Relaxed structures from a DFT study of these cases:
- an O vacancy with added NH near the interface of amorphous SiO2 on amorphous InGaZnO4
- an O vacancy near the interface of amorphous SiO2 on amorphous InGaZnO4

They can include metastable forms and reference structures, such as a clean host or a free molecule. Learned potentials proposed many of the starting structures, and made any amorphous part.

A periodic cell (Ga20HIn20NO149Si35Zn20, charge +4, net moment 2 μB), relaxed in HSE06:
246
Lattice="11 0 0 0 11 0 0 0 26.3236" pbc="T T T"
Si 9.352 10.106 0.072
O 7.694 10.073 0.193
O 4.639 10.273 0.154
O 6.709 1.875 0.395
Zn 8.749 2.122 0.407
Zn 0.48 5.738 0.424
O 9.921 0.573 0.502
O 1.603 7.408 0.491
O 1.965 2.402 0.628
O 4.609 3.698 0.587
Ga 6.213 0.138 0.673
O 1.914 10.317 0.687
In 5.4 5.772 0.936
O 9.579 5.984 0.893
O 6.679 7.442 1.067
O 10.046 9.048 1.092
In 0.808 0.862 1.511
In 8.682 7.565 1.702
Ga 0.946 8.677 1.805
Zn 2.869 3.682 1.892
O 9.047 3.236 1.952
O 1.012 4.721 2.109
O 6.034 10.822 2.45
O 4.194 5.526 2.597
Zn 4.513 9.54 2.617
Ga 10.611 3.66 2.751
O 2.669 8.61 2.755
O 10.939 7.513 3.018
O 0.566 10.315 3.036
O 5.932 2.866 3.13
O 0.418 2.059 3.177
Zn 7.773 2.556 3.157
O 3.525 0.091 3.42
O 8.125 8.537 3.452
Zn 3.555 7.084 3.617
Zn 7.501 10.342 3.646
O 3.356 3.095 3.69
Zn 0.737 5.903 3.74
Ga 5.184 4.437 3.753
O 6.79 5.495 3.794
O 8.535 0.97 3.994
In 5.065 1.251 4.009
Ga 2.153 10.071 3.971
O 5.059 8.284 4.188
O 10.222 4.51 4.405
Zn 6.769 7.364 4.365
In 10.57 0.709 4.577
In 9.852 8.19 4.666
O 2.295 6.209 4.879
Ga 2.543 2.29 5.095
In 8.193 4.891 5.239
O 6.305 10.946 5.193
O 1.598 0.746 5.391
O 4.714 4.824 5.55
O 2.131 9.151 5.517
O 7.131 3.097 5.571
O 9.893 10.002 5.584
O 8.443 6.914 5.669
Zn 5.136 9.415 5.812
O 4.238 1.976 5.974
O 0.046 7.084 6.03
In 7.824 1.171 6.106
Zn 10.715 3.663 6.193
Ga 2.982 4.997 6.204
O 9.901 1.862 6.303
O 1.742 3.575 6.287
Ga 1.792 7.568 6.292
Ga 5.523 3.412 6.649
O 6.095 8.099 6.988
O 9.254 4.739 7.169
Zn 5.314 6.393 7.204
O 4.055 10.218 7.179
In 1.958 10.541 7.152
O 3.072 6.536 7.306
Ga 9.796 6.581 7.306
O 6.454 4.864 7.529
Zn 9.87 9.859 7.48
Ga 4.515 0.88 7.688
O 6.119 1.798 7.659
O 7.865 10.645 7.776
O 3.847 3.984 7.882
Ga 7.396 8.775 8.037
O 9.128 8.134 8.131
O 1.498 8.644 8.05
Zn 10.277 1.686 8.294
O 0.204 10.963 8.32
O 2.779 1.244 8.432
Ga 2.328 3.044 8.428
Ga 7.835 4.099 8.537
O 0.241 5.988 8.524
O 8.464 2.298 8.768
O 0.52 3.174 8.826
Ga 7.092 0.867 9.053
In 1.936 6.948 9.151
O 4.577 7.267 9.526
O 5.137 0.406 9.593
Ga 10.714 4.637 9.638
Zn 4.783 4.145 9.703
O 8.911 5.043 9.824
O 6.924 8.948 9.822
Zn 0.667 9.543 9.765
O 6.564 3.69 9.932
N 3.949 6.338 10.051
O 3.144 3.19 10.279
In 4.989 9.426 10.316
In 3.225 1.093 10.703
O 7.649 0.522 10.789
O 1.234 7.962 10.785
O 3.047 10.021 10.926
O 10.316 10.333 10.89
In 7.807 2.623 11.176
In 8.421 9.544 11.163
O 0.498 4.96 11.304
Ga 8.131 5.908 11.292
O 6.459 6.48 11.283
O 9.831 2.494 11.397
Zn 1.913 3.685 11.674
Ga 10.635 0.918 11.774
O 1.374 1.596 11.843
O 9.135 7.427 11.773
In 0.299 6.998 12.317
O 4.934 8.605 12.341
O 6.206 2.471 12.528
O 8.243 4.458 12.49
Zn 10.241 3.953 12.682
Ga 5.477 6.777 12.717
O 3.796 1.115 12.804
In 2.843 9.279 12.9
O 4.82 5.152 13.188
O 7.662 9.545 13.233
O 2.253 7.31 13.257
O 9.966 0.184 13.418
Si 5.169 1.64 13.447
O 2.579 3.716 13.482
O 10.482 5.672 13.72
Zn 8.788 8.001 13.687
O 10.656 8.575 13.696
Ga 5.843 9.431 13.836
O 1.437 10.524 13.879
O 5.987 0.346 13.993
Zn 8.007 0.373 14.023
In 1.859 1.72 14.007
In 6.953 3.833 14.021
O 10.923 2.73 14.142
Si 3.904 4.283 14.21
H 2.298 7.058 14.188
Si 10.9 10.076 14.201
O 6.352 7.492 14.306
O 8.282 2.236 14.441
O 4.842 2.901 14.514
O 4.129 9.369 14.67
Si 9.685 2.661 15.178
Si 9.938 5.641 15.227
O 8.656 6.74 15.248
O 6.573 5.104 15.492
O 3.575 5.207 15.493
O 9.32 4.197 15.604
Si 7.005 6.614 15.567
O 10.416 10.146 15.742
O 2.398 1.863 15.927
O 0.111 5.994 16.224
Si 4.108 9.652 16.294
O 9.964 1.647 16.384
O 5.52 10.42 16.482
O 8.017 10.902 16.513
O 2.792 10.425 16.745
Si 9.624 0.105 16.775
O 6.668 7.327 16.947
Si 3.65 4.978 17.116
O 4.226 8.29 17.111
Si 2.557 0.97 17.242
O 4.401 3.581 17.228
Si 6.635 0.155 17.381
O 6.329 1.736 17.467
O 2.126 5.022 17.649
Si 0.628 5.629 17.713
Si 5.331 7.407 17.893
O 4.588 5.987 17.968
Si 5.007 2.422 18.137
O 1.276 1.077 18.197
O 3.849 1.301 18.177
O 10.025 10.781 18.28
O 10.611 4.601 18.435
O 0.614 7.076 18.406
O 6.687 10.508 18.847
Si 10.996 0.795 19.119
O 10.092 2.12 19.3
O 5.872 8.041 19.276
O 5.435 3.033 19.561
Si 10.352 3.646 19.727
O 2.681 8.124 19.674
Si 1.219 7.452 19.836
Si 5.995 9.538 19.944
O 4.465 9.926 20.303
O 3.169 4.09 20.38
O 0.443 0.149 20.509
O 0.685 3.592 20.618
O 9.099 4.183 20.617
O 0.259 8.51 20.574
Si 4.722 3.869 20.737
O 1.381 6.096 20.678
O 5.336 5.359 20.931
Si 3.428 8.854 20.915
Si 1.818 4.607 21.083
O 6.788 9.658 21.328
Si 0.738 9.833 21.384
O 4.134 7.681 21.795
O 2.308 9.662 21.754
O 4.87 3.025 22.1
Si 5.073 6.411 22.131
Si 8.795 4 22.194
O 7.47 3.134 22.473
O 6.521 6.99 22.512
O 1.984 4.625 22.678
O 10.912 9.928 22.745
O 6.118 0.85 22.764
O 8.973 8.095 22.844
Si 6.805 10.39 22.79
O 10.126 3.382 22.87
Si 6.091 2.438 22.972
O 8.609 5.441 22.97
O 8.384 10.661 23.068
Si 7.951 6.912 23.211
O 4.405 5.558 23.367
Si 9.499 9.547 23.369
Si 2.961 4.996 23.885
O 6.139 9.493 23.941
Si 10.55 3.381 24.428
O 5.774 2.812 24.52
O 0.713 2.281 24.672
O 2.36 6.256 24.726
O 2.979 3.628 24.782
O 7.703 6.932 24.827
O 2.857 9.011 25.035
O 9.751 9.544 24.959
O 2.935 0.847 25.095
O 10.874 4.843 25.076
O 9.106 3.096 25.166
Si 2.202 2.306 25.329
In 8.694 5.181 25.572
In 6.208 8.357 25.572
Si 2.789 7.503 25.664
Si 3.085 10.407 25.864
Si 5.902 3.188 26.078
O 4.351 7.222 26.116
O 6.838 4.526 26.277

A periodic cell (Ga20HIn20NO149Si35Zn20, charge +3, net moment 1 μB), relaxed in HSE06:
246
Lattice="11 0 0 0 11 0 0 0 26.3236" pbc="T T T"
Si 9.337 10.076 0.106
O 4.655 10.261 0.11
O 7.673 10.054 0.183
O 6.703 1.864 0.386
Zn 8.744 2.12 0.508
Zn 0.455 5.717 0.492
O 1.59 7.386 0.507
O 9.902 0.542 0.561
O 4.585 3.672 0.579
Ga 6.207 0.134 0.679
O 1.945 2.367 0.658
O 1.932 10.296 0.729
In 5.37 5.768 0.891
O 9.55 5.985 0.943
O 6.662 7.435 1.076
O 10.012 9.008 1.128
In 0.807 0.817 1.568
In 8.636 7.535 1.815
Zn 2.907 3.611 1.929
Ga 0.963 8.636 1.86
O 9.056 3.23 2.047
O 1.042 4.694 2.143
O 6.045 10.833 2.452
O 4.299 5.503 2.631
Zn 4.579 9.49 2.712
Ga 10.642 3.645 2.814
O 2.672 8.548 2.81
O 5.999 2.915 3.098
O 10.951 7.472 3.051
O 0.595 10.253 3.106
O 0.404 2.016 3.216
Zn 7.835 2.57 3.339
O 3.572 10.998 3.461
O 3.327 2.84 3.641
O 8.155 8.55 3.562
Ga 5.447 4.542 3.74
Zn 3.629 7.05 3.66
Zn 7.467 10.341 3.695
Zn 0.793 5.886 3.792
O 6.963 5.629 3.889
In 5.022 1.321 3.955
Ga 2.193 10.015 4.038
O 8.569 0.916 4.069
O 5.094 8.279 4.241
O 10.3 4.525 4.461
In 10.61 0.701 4.661
Zn 6.835 7.452 4.68
In 9.947 8.224 4.709
O 2.355 6.196 4.894
Ga 2.569 2.246 5.16
O 6.257 10.981 5.2
O 4.759 4.682 5.446
In 8.289 4.947 5.369
O 1.639 0.686 5.457
O 7.23 3.128 5.515
O 2.432 9.161 5.632
O 10.037 9.991 5.688
O 8.614 6.962 5.79
Zn 5.089 9.458 5.857
O 4.262 1.904 5.998
In 7.837 1.183 6.129
O 0.183 7.183 6.111
Ga 3.105 5.005 6.199
O 9.945 1.897 6.336
O 1.819 3.585 6.302
Zn 10.8 3.682 6.253
Ga 1.937 7.582 6.381
Ga 5.584 3.463 6.66
O 6.253 8.095 6.829
O 9.395 4.792 7.245
In 2.061 10.552 7.248
O 3.2 6.536 7.291
O 6.582 4.958 7.425
Ga 9.915 6.668 7.374
Zn 5.343 6.515 7.524
O 4.234 10.146 7.508
O 6.218 1.844 7.607
Zn 9.979 9.902 7.594
Ga 4.591 0.949 7.703
O 3.967 3.999 7.828
O 7.94 10.706 7.766
Ga 7.471 8.83 7.964
O 9.191 8.202 8.213
O 1.656 8.669 8.19
Zn 10.337 1.741 8.319
O 0.309 0.031 8.379
O 2.839 1.308 8.394
Ga 2.414 3.122 8.405
Ga 7.863 4.147 8.544
O 0.303 6.138 8.661
O 8.511 2.352 8.783
O 0.583 3.264 8.796
Ga 7.138 0.912 9.067
In 2.042 6.986 9.351
O 4.745 7.276 9.357
O 5.2 0.551 9.608
Ga 10.745 4.696 9.633
O 6.865 9.047 9.696
Zn 4.799 4.439 9.839
O 8.934 5.059 9.842
In 4.814 9.443 9.844
O 6.545 3.718 9.869
N 3.985 6.309 9.899
Zn 0.89 9.672 9.889
O 3.161 3.275 10.25
In 3.28 1.186 10.662
O 2.957 10.123 10.699
O 7.733 0.569 10.789
O 10.32 10.317 10.837
O 1.366 8.087 11.04
In 8.394 9.533 11.05
In 7.813 2.689 11.135
O 6.471 6.458 11.25
O 0.491 4.997 11.325
Ga 8.145 5.918 11.301
O 9.839 2.519 11.379
Zn 1.893 3.693 11.637
Ga 10.607 0.913 11.712
O 9.14 7.44 11.746
O 1.349 1.61 11.793
O 4.804 8.603 12.171
In 0.272 6.99 12.393
O 6.196 2.505 12.476
O 8.24 4.459 12.488
Ga 5.38 6.809 12.59
O 3.77 1.169 12.74
Zn 10.25 3.938 12.686
In 2.723 9.148 12.657
O 4.694 5.196 13.079
O 7.57 9.545 13.09
O 9.927 0.171 13.354
Si 5.146 1.677 13.382
O 2.204 7.242 13.37
O 2.518 3.703 13.458
Zn 8.69 8.035 13.63
Ga 5.726 9.458 13.645
O 10.434 5.644 13.738
O 10.565 8.56 13.735
O 1.399 10.475 13.747
Zn 7.955 0.38 13.81
O 5.944 0.364 13.909
In 1.831 1.684 13.941
In 6.947 3.824 14.008
Si 3.849 4.309 14.139
O 10.879 2.707 14.16
O 6.276 7.514 14.196
Si 10.867 10.078 14.152
H 2.292 7.057 14.31
O 8.235 2.197 14.403
O 4.815 2.94 14.447
O 4.065 9.397 14.548
Si 9.62 2.642 15.165
Si 9.83 5.632 15.217
O 8.558 6.737 15.182
O 6.459 5.131 15.408
O 3.527 5.208 15.445
Si 6.898 6.642 15.467
O 9.202 4.18 15.562
O 10.425 10.223 15.702
O 2.345 1.855 15.871
Si 4.057 9.653 16.169
O 10.967 5.974 16.259
O 9.863 1.674 16.415
O 5.462 10.417 16.423
O 7.976 10.858 16.517
O 2.747 10.42 16.661
Si 9.573 0.109 16.752
O 6.577 7.338 16.862
O 4.145 8.286 16.998
Si 3.591 4.973 17.063
Si 2.511 0.953 17.179
O 4.359 3.587 17.199
Si 6.576 0.141 17.328
O 6.279 1.729 17.407
O 2.06 4.993 17.588
Si 0.562 5.591 17.71
Si 5.243 7.424 17.808
O 4.503 6.003 17.919
O 3.8 1.292 18.121
Si 4.96 2.41 18.088
O 1.239 1.054 18.152
O 9.995 10.753 18.25
O 0.574 7.032 18.415
O 10.58 4.551 18.465
O 6.592 10.528 18.815
Si 10.978 0.748 19.091
O 5.787 8.058 19.195
O 10.076 2.067 19.327
O 5.388 3 19.524
O 2.642 8.089 19.675
Si 10.329 3.593 19.754
Si 1.186 7.407 19.84
Si 5.931 9.535 19.904
O 4.41 9.906 20.318
O 3.136 4.046 20.381
O 0.448 0.083 20.467
O 9.079 4.129 20.65
O 0.221 8.452 20.59
O 0.657 3.545 20.652
Si 4.694 3.826 20.718
O 1.356 6.05 20.68
O 5.305 5.316 20.921
Si 3.393 8.811 20.92
Si 1.793 4.565 21.096
O 6.753 9.638 21.28
Si 0.706 9.785 21.38
O 4.115 7.636 21.784
O 2.269 9.598 21.772
O 4.858 2.979 22.078
Si 5.054 6.367 22.125
Si 8.774 3.965 22.229
O 7.449 3.095 22.501
O 6.508 6.942 22.49
O 1.965 4.597 22.689
O 10.873 9.912 22.733
O 6.088 0.808 22.763
Si 6.775 10.345 22.758
O 10.095 3.353 22.927
O 8.954 8.065 22.876
Si 6.063 2.397 22.975
O 8.588 5.413 22.987
O 8.35 10.622 23.051
Si 7.923 6.881 23.224
O 4.386 5.519 23.366
Si 9.473 9.527 23.385
Si 2.937 4.976 23.897
O 6.122 9.421 23.894
O 5.729 2.777 24.518
Si 10.52 3.366 24.485
O 0.684 2.265 24.71
O 2.344 6.25 24.718
O 2.942 3.614 24.803
O 7.662 6.904 24.835
O 2.822 9.004 25.048
O 9.742 9.556 24.974
O 2.909 0.832 25.111
O 10.852 4.835 25.12
O 9.09 3.084 25.245
Si 2.175 2.287 25.361
In 8.677 5.185 25.618
In 6.206 8.379 25.592
Si 2.763 7.493 25.669
Si 3.079 10.393 25.882
Si 5.882 3.164 26.074
O 4.329 7.22 26.107
O 6.806 4.513 26.259

A periodic cell (Ga20HIn20NO149Si35Zn20, charge +2), relaxed in HSE06:
246
Lattice="11 0 0 0 11 0 0 0 26.3236" pbc="T T T"
Si 9.334 10.076 0.092
O 4.641 10.284 0.113
O 7.669 10.057 0.159
O 6.694 1.872 0.385
O 9.889 0.547 0.541
Zn 8.734 2.124 0.511
Zn 0.457 5.733 0.501
O 1.584 7.404 0.51
O 4.57 3.686 0.579
Ga 6.202 0.137 0.669
O 1.93 2.379 0.651
O 1.924 10.318 0.72
In 5.363 5.78 0.915
O 9.557 6.002 0.962
O 6.681 7.43 1.072
O 10.005 9.015 1.12
In 0.788 0.832 1.56
Zn 2.887 3.634 1.927
In 8.648 7.545 1.852
Ga 0.954 8.649 1.872
O 9.049 3.264 2.026
O 1.041 4.718 2.151
O 6.05 10.841 2.439
O 4.283 5.522 2.64
Zn 4.581 9.498 2.702
Ga 10.632 3.671 2.812
O 2.667 8.566 2.8
O 5.997 2.948 3.092
O 10.935 7.489 3.063
O 0.589 10.275 3.083
O 0.383 2.036 3.196
Zn 7.834 2.612 3.335
O 3.602 10.977 3.517
O 3.316 2.828 3.611
O 8.154 8.583 3.57
Zn 3.604 7.071 3.684
Zn 7.49 10.382 3.683
Ga 5.443 4.571 3.75
Zn 0.775 5.907 3.835
O 6.96 5.653 3.882
In 5.024 1.35 3.952
Ga 2.176 10.03 4.036
O 8.581 0.965 4.051
O 5.092 8.288 4.22
O 10.289 4.54 4.46
In 10.608 0.734 4.667
Zn 6.833 7.474 4.712
In 9.943 8.242 4.738
O 2.349 6.212 4.915
O 6.288 0.032 5.174
Ga 2.574 2.273 5.154
O 1.633 0.719 5.429
O 4.739 4.7 5.444
In 8.279 4.983 5.383
O 7.218 3.164 5.522
O 2.242 9.146 5.611
O 10.017 10.023 5.684
O 8.586 6.996 5.789
Zn 5.109 9.501 5.792
O 4.274 1.966 5.978
In 7.838 1.229 6.131
O 0.157 7.143 6.111
Ga 3.095 5.027 6.215
O 9.934 1.927 6.338
O 1.815 3.603 6.291
Zn 10.797 3.709 6.278
Ga 1.889 7.591 6.461
Ga 5.57 3.49 6.663
O 6.24 8.122 6.803
O 9.39 4.827 7.242
In 2.036 10.557 7.227
O 3.163 6.528 7.342
O 4.156 10.22 7.289
O 6.553 5.002 7.427
Ga 9.937 6.676 7.425
O 6.186 1.869 7.633
Zn 5.311 6.596 7.628
Zn 9.977 9.936 7.599
Ga 4.574 0.946 7.671
O 7.94 10.729 7.728
O 3.945 4.01 7.838
Ga 7.471 8.848 7.924
O 9.198 8.226 8.197
O 1.669 8.655 8.212
Zn 10.303 1.763 8.337
O 0.307 0.063 8.356
O 2.838 1.315 8.385
Ga 2.386 3.114 8.407
Ga 7.838 4.203 8.554
O 0.363 6.16 8.676
O 8.466 2.397 8.768
O 0.556 3.289 8.76
Ga 7.112 0.873 9.055
In 2.158 6.965 9.403
O 4.724 7.349 9.377
O 5.192 0.458 9.57
Ga 10.756 4.729 9.641
Zn 4.722 4.431 9.748
O 6.924 9.076 9.659
O 8.942 5.125 9.81
O 6.537 3.877 9.922
Zn 0.947 9.646 9.905
In 4.898 9.383 10.083
O 3.134 3.25 10.241
N 4.03 6.324 10.211
O 7.764 0.586 10.748
In 3.268 1.163 10.655
O 2.941 10.12 10.718
O 10.36 10.32 10.792
In 8.464 9.483 11
In 7.803 2.699 11.093
O 1.395 8.063 11.063
O 9.843 2.519 11.331
O 0.498 4.981 11.327
Ga 8.148 5.936 11.305
O 6.634 6.777 11.548
Zn 1.88 3.667 11.648
Ga 10.602 0.912 11.687
O 9.212 7.426 11.713
O 1.344 1.603 11.785
Ga 4.915 6.607 11.915
O 4.742 8.579 12.161
O 8.236 4.438 12.429
In 0.246 6.991 12.409
O 6.205 2.469 12.457
O 3.761 1.186 12.73
Zn 10.24 3.915 12.674
In 2.706 9.14 12.706
O 7.551 9.621 12.892
O 4.676 5.17 13.036
O 9.906 0.176 13.316
Si 5.154 1.65 13.379
O 2.179 7.217 13.392
O 2.495 3.686 13.474
Zn 7.896 0.432 13.62
Zn 8.55 8.034 13.601
O 10.421 5.6 13.726
O 10.47 8.553 13.718
Ga 5.783 9.324 13.65
O 1.36 10.449 13.739
O 5.913 0.319 13.902
In 1.817 1.657 13.933
In 6.912 3.9 13.955
O 10.861 2.661 14.146
Si 3.845 4.296 14.114
Si 10.814 10.062 14.122
H 2.286 7.006 14.325
O 8.198 2.215 14.356
O 4.838 2.948 14.423
O 6.677 7.879 14.514
O 4.082 9.339 14.551
Si 9.585 2.61 15.139
Si 9.901 5.577 15.24
O 6.494 5.285 15.3
O 3.547 5.174 15.447
O 8.726 6.719 15.373
O 9.223 4.143 15.58
Si 7.07 6.73 15.596
O 10.418 10.214 15.681
O 2.407 1.769 15.845
O 0.146 5.808 16.198
Si 4.104 9.599 16.167
O 9.816 1.643 16.396
O 5.449 10.451 16.43
O 7.976 10.787 16.567
Si 9.562 0.076 16.738
O 2.785 10.336 16.705
O 4.285 8.236 16.99
Si 3.649 4.922 17.059
O 6.714 7.187 17.09
Si 2.554 0.889 17.165
O 4.462 3.557 17.165
Si 6.585 0.099 17.352
O 6.337 1.692 17.477
O 2.136 4.877 17.638
Si 0.647 5.501 17.69
Si 5.306 7.352 17.877
O 4.504 5.96 17.96
O 1.272 1.028 18.127
O 3.824 1.276 18.116
Si 4.997 2.38 18.094
O 10.028 10.722 18.229
O 0.636 6.968 18.356
O 10.623 4.515 18.465
O 6.569 10.461 18.831
Si 0.009 0.719 19.057
O 10.109 2.036 19.311
O 5.744 8.005 19.299
O 5.374 2.985 19.541
Si 10.346 3.559 19.745
O 2.645 8.068 19.662
Si 1.188 7.38 19.794
Si 5.906 9.504 19.941
O 0.475 0.06 20.44
O 3.128 4.045 20.411
O 4.39 9.895 20.363
O 0.205 8.432 20.518
O 9.077 4.081 20.624
O 0.653 3.527 20.679
Si 4.686 3.815 20.729
O 1.335 6.042 20.671
O 5.311 5.299 20.938
Si 3.374 8.78 20.924
Si 1.778 4.565 21.107
O 6.736 9.64 21.312
Si 0.685 9.749 21.34
O 4.081 7.605 21.798
O 2.232 9.541 21.776
O 4.845 2.97 22.092
Si 5.042 6.354 22.133
Si 8.765 3.956 22.203
O 7.441 3.088 22.495
O 6.483 6.951 22.507
O 1.941 4.625 22.702
O 10.837 9.891 22.683
O 6.073 0.811 22.802
Si 6.756 10.347 22.784
O 10.08 3.36 22.927
O 8.579 5.419 22.918
O 8.928 8.066 22.87
Si 6.056 2.402 22.987
O 8.331 10.625 23.079
Si 7.913 6.868 23.21
O 4.381 5.507 23.378
Si 9.457 9.522 23.378
Si 2.926 4.984 23.905
O 6.099 9.423 23.917
O 5.73 2.808 24.525
Si 10.504 3.38 24.484
O 0.667 2.277 24.706
O 2.346 6.257 24.736
O 2.93 3.618 24.8
O 7.669 6.877 24.825
O 2.82 9.013 25.05
O 9.755 9.552 24.962
O 2.896 0.842 25.098
O 10.836 4.846 25.125
O 9.075 3.096 25.247
Si 2.159 2.294 25.357
In 6.224 8.363 25.595
In 8.672 5.187 25.659
Si 2.763 7.507 25.68
Si 3.071 10.407 25.878
Si 5.873 3.178 26.086
O 4.329 7.233 26.12
O 6.799 4.522 26.288

A periodic cell (Ga20HIn20NO149Si35Zn20, charge +1, net moment 1 μB), relaxed in HSE06:
246
Lattice="11 0 0 0 11 0 0 0 26.3236" pbc="T T T"
O 4.742 10.34 0.039
Si 9.306 10.102 0.066
O 7.616 9.994 0.177
O 9.765 0.573 0.351
O 6.715 1.92 0.423
Zn 8.846 2.165 0.531
Zn 0.45 5.842 0.534
O 1.563 7.526 0.52
O 4.647 3.788 0.566
Ga 6.264 0.18 0.719
O 2.165 2.534 0.716
O 2.114 10.467 0.828
In 5.397 5.827 0.902
O 9.548 6.086 0.97
O 6.659 7.476 1.097
O 10.002 9.092 1.158
In 8.63 7.63 1.85
Ga 0.925 8.784 1.887
Zn 3.012 3.902 1.963
O 9.065 3.267 2.099
In 1.916 1.054 2.189
O 1.066 4.78 2.154
O 6.038 10.823 2.487
O 4.316 5.454 2.668
Zn 4.609 9.438 2.718
Ga 10.688 3.66 2.802
O 2.714 8.517 2.839
O 10.964 7.567 3.09
O 5.976 2.877 3.187
O 0.728 10.297 3.154
O 0.447 2.065 3.283
O 3.138 2.556 3.435
Zn 7.843 2.559 3.362
O 3.511 10.986 3.369
O 8.136 8.579 3.62
Zn 3.667 7.034 3.723
Ga 5.546 4.55 3.792
Zn 0.8 5.966 3.814
Zn 7.444 10.358 3.81
O 7.001 5.665 3.908
In 5.036 1.25 4.05
Ga 2.243 9.894 4.147
O 8.532 0.938 4.169
O 5.12 8.276 4.282
O 10.313 4.623 4.403
In 10.617 0.672 4.598
Zn 6.839 7.455 4.807
In 9.923 8.246 4.762
O 2.384 6.216 4.926
Ga 2.519 2.224 5.152
O 6.234 10.95 5.282
O 1.679 0.59 5.434
O 4.753 4.612 5.445
In 8.382 4.982 5.361
O 7.269 3.225 5.593
O 2.581 9.102 5.723
O 10.075 10.01 5.723
O 8.588 6.991 5.832
O 4.181 1.84 5.949
Zn 5.097 9.398 5.971
O 1.793 3.635 6.097
O 0.176 7.185 6.118
O 10.117 1.95 6.218
Zn 10.85 3.75 6.163
Ga 3.11 4.976 6.249
In 7.934 1.294 6.284
Ga 1.925 7.554 6.417
Ga 5.615 3.56 6.766
O 6.213 8.022 6.969
O 9.485 4.833 7.248
In 2.051 10.569 7.293
O 3.086 6.474 7.38
Ga 9.953 6.711 7.451
O 6.14 1.897 7.59
O 4.237 10.171 7.576
Ga 4.56 0.983 7.725
O 6.561 4.925 7.715
Zn 9.928 9.993 7.652
O 3.91 3.992 7.783
O 7.902 10.722 7.819
Ga 7.461 8.875 8.008
Zn 5.414 6.54 8.086
Zn 10.51 1.812 8.214
O 9.197 8.247 8.229
O 1.623 8.708 8.227
O 8.604 2.251 8.328
O 0.32 0.071 8.389
O 2.833 1.318 8.439
Ga 2.548 3.131 8.623
Ga 7.95 3.995 8.59
O 0.31 6.252 8.751
O 0.712 3.328 8.874
Ga 7.116 1.205 9.197
In 2.238 7.024 9.297
O 4.424 7.495 9.515
Ga 10.757 4.761 9.616
O 5.174 0.602 9.672
O 6.863 8.907 9.756
In 4.806 9.514 9.754
O 6.852 3.052 9.917
O 8.916 4.951 9.864
Zn 0.968 9.629 9.969
O 3.343 3.168 10.411
Zn 5.226 3.78 10.611
O 7.788 0.529 10.792
O 6.137 5.64 10.756
N 3.086 5.818 10.843
O 2.926 10.078 10.76
In 3.291 1.084 10.875
O 10.381 10.277 10.851
In 8.429 9.508 11.006
O 1.41 7.987 11.146
Ga 7.923 5.713 11.269
O 9.792 2.456 11.385
O 0.38 4.93 11.36
Ga 4.764 6.659 11.386
Zn 1.854 3.674 11.607
H 2.476 5.886 11.656
O 8.883 7.223 11.713
Ga 10.632 0.876 11.776
O 1.351 1.674 11.847
In 7.774 2.4 11.769
O 4.794 8.413 12.076
O 5.706 2.522 12.261
In 0.175 6.873 12.395
Zn 10.175 3.91 12.64
O 7.845 4.42 12.611
In 2.729 8.885 12.744
O 7.638 9.442 12.948
O 3.601 1.159 13.007
O 4.602 5.536 13.135
O 9.982 0.062 13.369
O 2.243 6.762 13.401
O 5.932 0.128 13.531
Si 5.114 1.529 13.474
O 2.414 4.07 13.454
Ga 5.794 9.152 13.537
Zn 8.548 7.823 13.63
O 10.231 5.553 13.713
O 10.44 8.396 13.654
O 1.406 10.166 13.725
Zn 7.923 0.138 13.888
In 6.129 4.177 13.948
Si 3.135 5.478 13.916
In 1.885 1.986 14.013
O 8.229 2.036 14.04
O 10.844 2.683 14.069
Si 10.867 9.89 14.106
O 6.648 7.688 14.438
O 4.113 9.202 14.496
O 5.21 2.505 14.721
Si 9.498 2.514 14.967
Si 9.782 5.44 15.257
O 9.114 3.995 15.525
O 3.401 5.539 15.504
O 8.682 6.638 15.486
O 6.429 5.253 15.586
Si 7.027 6.702 15.681
O 10.374 10.012 15.663
O 2.114 1.956 15.974
Si 4.093 9.665 16.069
O 9.793 1.526 16.201
O 0.071 5.647 16.172
O 5.423 10.572 16.231
O 7.922 10.788 16.415
O 2.779 10.479 16.492
Si 9.537 10.991 16.635
Si 3.595 5.062 17.04
Si 2.486 0.949 17.148
O 4.409 3.691 17.082
O 6.672 7.371 17.094
O 4.262 8.434 17.079
Si 6.531 0.162 17.228
O 6.319 1.751 17.416
O 2.107 4.907 17.676
Si 0.6 5.484 17.677
Si 5.266 7.469 17.895
O 3.8 1.369 18.011
Si 4.968 2.485 17.97
O 4.457 6.084 17.957
O 1.284 0.856 18.217
O 9.931 10.73 18.162
O 0.577 6.98 18.295
O 10.592 4.527 18.504
O 6.49 10.47 18.685
Si 10.928 0.67 19.043
O 10.105 2.042 19.26
O 5.722 8.053 19.34
O 5.345 3.052 19.442
O 2.599 8.111 19.596
Si 1.167 7.368 19.733
Si 10.34 3.546 19.762
Si 5.87 9.588 19.886
O 4.346 9.964 20.299
O 0.254 0 20.46
O 3.109 3.95 20.464
O 0.178 8.37 20.521
O 1.376 6.008 20.559
O 0.641 3.507 20.702
Si 4.692 3.823 20.687
O 9.09 4.061 20.669
O 5.227 5.345 20.858
Si 3.335 8.835 20.851
Si 1.772 4.554 21.106
O 6.723 9.786 21.231
Si 0.613 9.706 21.339
O 4.049 7.67 21.733
O 2.189 9.595 21.698
O 4.968 3.002 22.045
Si 5.001 6.405 22.056
Si 8.814 3.954 22.259
O 6.469 6.951 22.397
O 7.543 3.019 22.545
O 1.91 4.728 22.699
O 10.84 9.794 22.732
O 8.889 8.034 22.81
Si 6.763 10.365 22.76
O 6.08 0.825 22.88
Si 6.114 2.421 23.009
O 10.159 3.435 22.982
O 8.534 5.41 22.961
O 8.345 10.601 23.061
Si 7.849 6.871 23.183
O 4.359 5.583 23.323
Si 9.428 9.459 23.388
O 6.109 9.362 23.82
Si 2.915 5.08 23.895
O 5.781 2.88 24.53
Si 10.562 3.48 24.55
O 2.363 6.364 24.735
O 0.727 2.398 24.824
O 2.968 3.719 24.789
O 7.578 6.91 24.793
O 9.652 9.393 24.978
O 2.96 0.943 25.119
O 10.882 4.971 25.142
O 2.821 9.115 25.079
O 9.124 3.219 25.292
Si 2.236 2.396 25.421
In 8.696 5.292 25.635
In 6.204 8.46 25.607
Si 2.756 7.605 25.704
Si 3.144 10.505 25.892
Si 5.948 3.234 26.095
O 4.31 7.311 26.176
O 6.873 4.572 26.315
